Relaxed structures from a DFT study of CH3NC(CH3)NCH adsorbed on Co(0001)

They can include metastable forms and reference structures, such as a clean host or a free molecule. Learned potentials proposed many of the starting structures, and made any amorphous part.

A slab (C4Co64H7N2, net moment 102.9 μB), relaxed in rev-vdW-DF2 with the first 32 atoms held:
77
Lattice="9.913 0 0 -4.9565 8.5849 0 0 0 22.5" pbc="T T F"
Co 0 1.431 6
Co 2.478 1.431 6
Co 4.957 1.431 6
Co 7.435 1.431 6
Co -1.239 3.577 6
Co 1.239 3.577 6
Co 3.717 3.577 6
Co 6.196 3.577 6
Co -2.478 5.723 6
Co 0 5.723 6
Co 2.478 5.723 6
Co 4.957 5.723 6
Co -3.717 7.87 6
Co -1.239 7.87 6
Co 1.239 7.87 6
Co 3.717 7.87 6
Co 1.239 0.715 8.001
Co 3.717 0.715 8.001
Co 6.196 0.715 8.001
Co 8.674 0.715 8.001
Co 0 2.862 8.001
Co 2.478 2.862 8.001
Co 4.957 2.862 8.001
Co 7.435 2.862 8.001
Co -1.239 5.008 8.001
Co 1.239 5.008 8.001
Co 3.717 5.008 8.001
Co 6.196 5.008 8.001
Co -2.478 7.154 8.001
Co 0 7.154 8.001
Co 2.478 7.154 8.001
Co 4.957 7.154 8.001
Co 4.963 1.427 10.029
Co 7.438 1.436 10.019
Co -1.227 3.567 10.035
Co 3.714 3.567 10.042
Co 6.206 3.581 10.033
Co -2.466 5.719 10.034
Co 0.008 5.714 10.037
Co 2.483 5.713 10.024
Co 4.971 5.726 10.036
Co -3.705 7.871 10.04
Co -1.234 7.867 10.031
Co 1.246 7.867 10.032
Co 3.724 7.864 10.033
Co -0.005 1.422 10.053
Co 2.482 1.447 10.063
Co 1.254 3.556 10.069
Co 3.739 5.035 11.95
Co 1.249 0.674 12.03
Co 3.733 0.697 11.965
Co 6.198 0.706 11.974
Co 8.592 0.654 12.023
Co 0 2.869 12.025
Co 4.996 2.854 11.955
Co 7.438 2.854 11.971
Co -1.228 4.996 11.975
Co 1.238 5.019 11.97
Co 6.214 5.011 11.977
Co -2.46 7.143 11.974
Co 0 7.15 11.977
Co 2.463 7.132 11.967
Co 4.96 7.149 11.991
Co 2.561 2.908 12.118
C -0.177 0.596 13.518
N 0.56 1.754 13.567
N 2.445 2.871 14.124
H 4.776 8.528 14.404
C 1.445 2.166 14.564
H 3.658 4.481 14.652
H 4.381 2.886 14.929
C 3.441 3.459 15.002
C 1.149 1.744 15.966
H 1.349 0.664 16.072
H 3.125 3.502 16.055
H 0.084 1.905 16.188
H 1.755 2.274 16.706

A slab (C4Co64H7N2, net moment 102.4 μB), relaxed in rev-vdW-DF2 with the first 32 atoms held:
77
Lattice="9.913 0 0 -4.9565 8.5849 0 0 0 22.5" pbc="T T F"
Co 0 1.431 6
Co 2.478 1.431 6
Co 4.957 1.431 6
Co 7.435 1.431 6
Co -1.239 3.577 6
Co 1.239 3.577 6
Co 3.717 3.577 6
Co 6.196 3.577 6
Co -2.478 5.723 6
Co 0 5.723 6
Co 2.478 5.723 6
Co 4.957 5.723 6
Co -3.717 7.87 6
Co -1.239 7.87 6
Co 1.239 7.87 6
Co 3.717 7.87 6
Co 1.239 0.715 8.001
Co 3.717 0.715 8.001
Co 6.196 0.715 8.001
Co 8.674 0.715 8.001
Co 0 2.862 8.001
Co 2.478 2.862 8.001
Co 4.957 2.862 8.001
Co 7.435 2.862 8.001
Co -1.239 5.008 8.001
Co 1.239 5.008 8.001
Co 3.717 5.008 8.001
Co 6.196 5.008 8.001
Co -2.478 7.154 8.001
Co 0 7.154 8.001
Co 2.478 7.154 8.001
Co 4.957 7.154 8.001
Co 0.009 1.425 10.016
Co 2.485 1.444 10.044
Co 4.967 1.427 10.03
Co 7.45 1.421 10.008
Co -1.245 3.579 10.048
Co 3.704 3.565 10.049
Co 6.198 3.578 10.032
Co 2.487 5.717 10.026
Co 4.983 5.722 10.035
Co -3.701 7.867 10.031
Co -1.229 7.869 10.03
Co 1.248 7.864 10.028
Co 3.732 7.86 10.025
Co 1.241 3.572 10.077
Co -2.46 5.722 10.051
Co 0.014 5.711 10.063
Co 3.785 5.03 11.94
Co 1.247 0.699 11.956
Co 3.71 0.732 11.972
Co 6.196 0.72 11.967
Co 8.667 0.694 11.952
Co -0.029 2.773 12.011
Co 4.94 2.85 11.96
Co 7.352 2.811 12.018
Co 6.221 5.001 11.998
Co 1.327 5.08 12.037
Co -2.459 7.173 11.977
Co 0.011 7.176 11.971
Co 2.49 7.176 11.963
Co 4.979 7.162 11.973
Co 2.471 2.89 12.102
Co -1.228 5.069 12.088
C -2.022 3.791 13.521
N -0.654 3.918 13.476
N 1.687 3.925 13.643
C 0.472 3.288 13.963
H 3.455 4.769 14.417
H 7.39 4.005 14.476
C 2.557 4.253 14.788
H -0.605 1.787 15.043
H 1.171 1.633 15.14
C 0.337 2.348 15.126
H 2.882 3.35 15.331
H 2.029 4.929 15.484
H 0.333 2.902 16.081

A slab (C4Co64H7N2, net moment 102.9 μB), relaxed in rev-vdW-DF2 with the first 32 atoms held:
77
Lattice="9.913 0 0 -4.9565 8.5849 0 0 0 22.5" pbc="T T F"
Co 0 1.431 6
Co 2.478 1.431 6
Co 4.957 1.431 6
Co 7.435 1.431 6
Co -1.239 3.577 6
Co 1.239 3.577 6
Co 3.717 3.577 6
Co 6.196 3.577 6
Co -2.478 5.723 6
Co 0 5.723 6
Co 2.478 5.723 6
Co 4.957 5.723 6
Co -3.717 7.87 6
Co -1.239 7.87 6
Co 1.239 7.87 6
Co 3.717 7.87 6
Co 1.239 0.715 8.001
Co 3.717 0.715 8.001
Co 6.196 0.715 8.001
Co 8.674 0.715 8.001
Co 0 2.862 8.001
Co 2.478 2.862 8.001
Co 4.957 2.862 8.001
Co 7.435 2.862 8.001
Co -1.239 5.008 8.001
Co 1.239 5.008 8.001
Co 3.717 5.008 8.001
Co 6.196 5.008 8.001
Co -2.478 7.154 8.001
Co 0 7.154 8.001
Co 2.478 7.154 8.001
Co 4.957 7.154 8.001
Co 0.004 1.432 10.03
Co 2.472 1.426 10.032
Co 4.959 1.422 10.031
Co 7.436 1.433 10.031
Co 3.722 3.547 9.985
Co -1.234 3.575 10.034
Co 6.196 3.581 10.032
Co -2.475 5.723 10.04
Co 4.974 5.722 10.031
Co -3.725 7.865 10.043
Co -1.245 7.87 10.027
Co 1.25 7.867 10.042
Co 1.246 3.596 10.056
Co 0.023 5.709 10.055
Co 2.472 5.721 10.069
Co 3.704 7.861 10.064
Co 3.746 4.908 11.899
Co -0.045 7.185 11.937
Co 1.228 0.728 11.976
Co 3.707 0.728 11.974
Co 6.199 0.744 11.971
Co 8.677 0.745 11.971
Co 4.974 2.843 11.96
Co 0.012 2.881 11.979
Co 2.48 2.855 11.961
Co 7.44 2.874 11.976
Co -1.233 5.004 11.963
Co -2.472 7.167 11.974
Co 4.998 7.176 12.027
Co 1.272 5.034 12.143
Co 6.251 4.997 12.076
Co 2.419 7.21 12.076
N 4.112 5.858 13.476
C 5.488 5.969 13.539
N 1.848 6.104 13.851
C 3.106 6.433 14.222
H -0.183 6.209 14.361
H 5.955 6.255 14.492
C 0.785 6.509 14.786
H 0.763 7.597 14.958
C 3.438 7.252 15.428
H 4.47 7.619 15.364
H 2.77 8.119 15.514
H 0.917 5.989 15.75
H 3.333 6.65 16.347

A slab (C4Co64H7N2, net moment 102.2 μB), relaxed in rev-vdW-DF2 with the first 32 atoms held:
77
Lattice="9.913 0 0 -4.9565 8.5849 0 0 0 22.5" pbc="T T F"
Co 0 1.431 6
Co 2.478 1.431 6
Co 4.957 1.431 6
Co 7.435 1.431 6
Co -1.239 3.577 6
Co 1.239 3.577 6
Co 3.717 3.577 6
Co 6.196 3.577 6
Co -2.478 5.723 6
Co 0 5.723 6
Co 2.478 5.723 6
Co 4.957 5.723 6
Co -3.717 7.87 6
Co -1.239 7.87 6
Co 1.239 7.87 6
Co 3.717 7.87 6
Co 1.239 0.715 8.001
Co 3.717 0.715 8.001
Co 6.196 0.715 8.001
Co 8.674 0.715 8.001
Co 0 2.862 8.001
Co 2.478 2.862 8.001
Co 4.957 2.862 8.001
Co 7.435 2.862 8.001
Co -1.239 5.008 8.001
Co 1.239 5.008 8.001
Co 3.717 5.008 8.001
Co 6.196 5.008 8.001
Co -2.478 7.154 8.001
Co 0 7.154 8.001
Co 2.478 7.154 8.001
Co 4.957 7.154 8.001
Co 0.007 1.432 10.019
Co 2.498 1.434 10.021
Co 4.979 1.425 10.039
Co -1.234 3.567 10.036
Co 1.254 3.578 10.023
Co 3.731 3.572 10.029
Co 6.209 3.572 10.044
Co -2.472 5.718 10.029
Co 0.006 5.718 10.024
Co 2.495 5.724 10.014
Co 4.965 5.732 10.036
Co -3.729 7.86 10.045
Co -1.242 7.869 10.02
Co 1.243 7.881 10.047
Co 7.447 1.413 10.076
Co 3.719 7.878 10.079
Co 1.311 0.734 11.936
Co 3.731 0.709 11.964
Co 0.044 2.896 11.954
Co 2.494 2.871 11.969
Co 4.944 2.874 11.967
Co 7.426 2.865 12.012
Co -1.244 4.998 11.963
Co 1.239 5.014 11.959
Co 3.722 5.001 11.959
Co 6.191 5.022 11.967
Co -2.483 7.144 11.96
Co -0.044 7.121 11.951
Co 2.406 7.099 12.013
Co 6.135 0.671 12.112
Co 8.843 0.784 12.133
Co 4.931 7.15 12.071
C 7.511 1.42 13.361
N 4.211 8.088 13.595
N 6.932 0.274 13.883
C 2.832 7.724 13.873
H 7.442 2.336 14.012
H 1.067 0.165 14.453
H 3.18 5.818 14.831
C 5.048 8.36 14.778
H 1.499 6.409 14.927
C 2.554 6.712 14.961
H 9.515 0.524 15.426
H 5.221 7.437 15.356
H 2.751 7.152 15.955

A slab (C4Co64H7N2, net moment 103.1 μB), relaxed in rev-vdW-DF2 with the first 32 atoms held:
77
Lattice="9.913 0 0 -4.9565 8.5849 0 0 0 22.5" pbc="T T F"
Co 0 1.431 6
Co 2.478 1.431 6
Co 4.957 1.431 6
Co 7.435 1.431 6
Co -1.239 3.577 6
Co 1.239 3.577 6
Co 3.717 3.577 6
Co 6.196 3.577 6
Co -2.478 5.723 6
Co 0 5.723 6
Co 2.478 5.723 6
Co 4.957 5.723 6
Co -3.717 7.87 6
Co -1.239 7.87 6
Co 1.239 7.87 6
Co 3.717 7.87 6
Co 1.239 0.715 8.001
Co 3.717 0.715 8.001
Co 6.196 0.715 8.001
Co 8.674 0.715 8.001
Co 0 2.862 8.001
Co 2.478 2.862 8.001
Co 4.957 2.862 8.001
Co 7.435 2.862 8.001
Co -1.239 5.008 8.001
Co 1.239 5.008 8.001
Co 3.717 5.008 8.001
Co 6.196 5.008 8.001
Co -2.478 7.154 8.001
Co 0 7.154 8.001
Co 2.478 7.154 8.001
Co 4.957 7.154 8.001
Co 0.006 1.43 10.028
Co 2.478 1.441 10.045
Co 4.96 1.417 10.024
Co 7.442 1.426 10.035
Co 6.207 3.58 10.023
Co -2.481 5.723 10.027
Co -0.023 5.723 10.007
Co 2.505 5.716 10.036
Co -3.719 7.86 10.033
Co -1.246 7.868 10.027
Co 1.244 7.859 10.028
Co 3.725 7.868 10.036
Co -1.227 3.587 10.056
Co 1.263 3.566 10.053
Co 3.713 3.583 10.082
Co 4.941 5.709 10.063
Co 5.016 2.825 11.936
Co 1.208 5.123 11.907
Co 1.241 0.693 11.961
Co 3.732 0.693 11.966
Co 6.211 0.705 11.971
Co 8.685 0.713 11.973
Co 7.442 2.845 11.976
Co -0.02 2.852 12.011
Co 6.203 5.004 11.964
Co -2.48 7.144 11.974
Co 4.951 7.138 11.984
Co -0.013 7.177 11.962
Co 2.49 7.172 11.97
Co 2.558 2.781 12.132
Co -1.27 5.015 12.089
Co 3.684 4.991 12.134
N 0.864 4.12 13.461
C -0.508 4.019 13.551
N 3.147 3.882 13.81
C 1.89 3.468 14.134
H 5.174 3.833 14.353
H -0.956 3.698 14.503
C 4.209 3.489 14.752
H 4.267 2.398 14.899
H 0.566 2.16 15.182
C 1.566 2.595 15.307
H 2.285 1.773 15.406
H 4.04 3.98 15.726
H 1.581 3.184 16.241
